Relaxed surfaces of ScHf4N4 (I4/m)

Miller indices refer to the conventional cell with roughly a = 7.2 Å, c = 4.5 Å. A slab's termination, or an adsorbate's site, needn't be the most stable one. Unless it was free, the lattice is the bulk crystal's, which may come from another functional.

A (310) slab (20 Hf, 20 N and 5 Sc atoms), relaxed in r2SCAN:
45
Lattice="4.4976 0 0 2.2488 11.3586 0 0 0 24.2741" pbc="T T F"
N 4.498 4.569 7.532
N 4.498 9.07 7.487
N 2.249 11.328 7.501
Sc 4.498 2.246 7.591
N 2.249 6.809 7.557
Hf 2.249 9.075 7.638
Hf 2.249 4.665 7.662
Hf 4.498 11.204 7.707
Hf 4.498 6.869 7.755
N 2.249 0.02 9.849
Hf 4.498 0.054 9.828
N 4.498 2.254 9.845
N 2.249 4.544 9.841
Hf 4.498 4.499 9.79
Hf 2.249 2.312 9.921
Hf 2.249 6.729 9.926
N 4.498 6.81 9.88
Sc 4.498 9.078 9.89
Hf 4.498 11.309 12.006
N 4.498 0.019 12.11
N 2.249 2.233 12.115
Sc 2.249 4.543 12.137
Hf 4.498 6.894 12.115
Hf 4.498 2.192 12.159
N 2.249 6.854 12.159
N 4.498 9.068 12.164
Hf 2.249 9.137 12.268
Hf 2.249 2.358 14.348
Sc 4.498 0.008 14.384
N 4.498 2.277 14.394
N 2.249 4.543 14.433
Hf 2.249 6.775 14.353
N 4.498 6.833 14.429
Hf 4.498 9.033 14.446
N 2.249 9.067 14.425
Hf 4.498 4.588 14.484
Hf 4.498 2.218 16.519
Hf 2.249 0.012 16.636
Hf 2.249 4.422 16.612
Hf 2.249 9.242 16.567
N 2.249 2.278 16.717
N 4.498 4.518 16.742
Sc 4.498 6.841 16.683
N 4.498 0.017 16.787
N 4.498 9.117 16.773

A (100) slab (24 Hf, 24 N and 6 Sc atoms), relaxed in r2SCAN:
54
Lattice="4.4976 0 0 0 14.3677 0 0 0 25.7757" pbc="T T F"
Sc 0 14.111 7.534
N 0 4.797 8.245
N 0 12.124 8.195
Hf 2.249 4.799 8.359
Hf 2.249 12.109 8.452
Hf 0 2.739 8.831
N 2.249 2.847 8.946
N 2.249 10.009 8.858
Hf 0 10.072 9.003
N 0 0.678 9.633
N 0 7.955 9.632
Hf 2.249 0.733 9.665
Hf 2.249 8.059 9.729
Hf 0 5.887 10.169
N 2.249 5.724 10.253
N 2.249 12.92 10.441
Hf 0 12.977 10.372
Sc 2.249 3.549 11.131
Sc 2.249 10.786 11.166
N 2.249 1.41 11.794
N 2.249 8.588 11.799
Hf 0 1.36 11.867
Hf 0 8.567 11.887
Hf 2.249 6.373 12.347
N 0 6.462 12.449
N 0 13.647 12.545
Hf 2.249 13.584 12.486
N 2.249 4.312 13.231
Hf 0 4.375 13.29
N 2.249 11.498 13.326
Hf 0 11.587 13.429
Hf 2.249 2.232 13.909
Hf 2.249 9.393 13.889
N 0 2.182 13.982
N 0 9.372 13.977
Sc 0 0.043 14.644
Sc 0 7.174 14.61
N 0 5.039 15.334
Hf 2.249 4.983 15.404
N 0 12.236 15.522
Hf 2.249 12.073 15.606
Hf 0 9.9 16.047
Hf 0 2.859 16.111
N 2.249 2.914 16.143
N 2.249 10.004 16.144
N 0 0.745 16.829
Hf 2.249 7.887 16.773
Hf 2.249 0.853 16.945
N 0 7.95 16.918
Hf 0 5.851 17.323
Hf 0 13.16 17.417
N 2.249 13.163 17.531
N 2.249 5.836 17.581
Sc 2.249 3.849 18.242

A (110) slab (24 Hf, 24 N and 6 Sc atoms), relaxed in r2SCAN:
54
Lattice="4.4976 0 0 0 10.1595 0 0 0 30.2392" pbc="T T F"
Sc 0 0.268 7.584
N 0 2.11 8.525
N 2.249 7.228 8.545
Hf 0 7.219 8.567
Hf 2.249 2.078 8.693
N 0 9.1 9.474
N 2.249 4.017 9.562
Hf 2.249 9.165 9.563
Hf 0 3.993 9.656
Hf 2.249 6.067 10.345
N 0 6.149 10.423
Hf 0 0.976 10.521
N 2.249 1.047 10.599
Hf 0 8.041 11.541
N 2.249 8.093 11.517
Hf 2.249 2.956 11.618
N 0 3.065 11.567
Sc 0 5.099 12.567
Sc 2.249 10.154 12.562
N 2.249 2.044 13.628
Hf 0 2.132 13.61
N 0 7.129 13.596
Hf 2.249 7.211 13.585
N 0 4.058 14.626
N 2.249 9.118 14.621
Hf 2.249 4.074 14.718
Hf 0 9.13 14.717
Hf 2.249 1.005 15.521
Hf 0 6.109 15.522
N 0 1.021 15.613
N 2.249 6.121 15.618
Hf 0 2.947 16.629
N 2.249 3.035 16.611
N 0 8.11 16.644
Hf 2.249 8.028 16.654
Sc 2.249 5.085 17.677
Sc 0 10.141 17.672
Hf 2.249 2.124 18.621
N 0 2.014 18.672
N 2.249 7.146 18.723
Hf 0 7.198 18.698
N 2.249 4.032 19.64
Hf 0 4.104 19.718
N 0 9.09 19.817
Hf 2.249 9.173 19.895
Hf 0 1.086 20.583
N 2.249 1.062 20.678
Hf 2.249 6.074 20.677
N 0 6.139 20.765
Hf 2.249 3.002 21.546
N 0 2.969 21.714
Hf 0 8.021 21.673
N 2.249 8.011 21.695
Sc 0 4.811 22.656
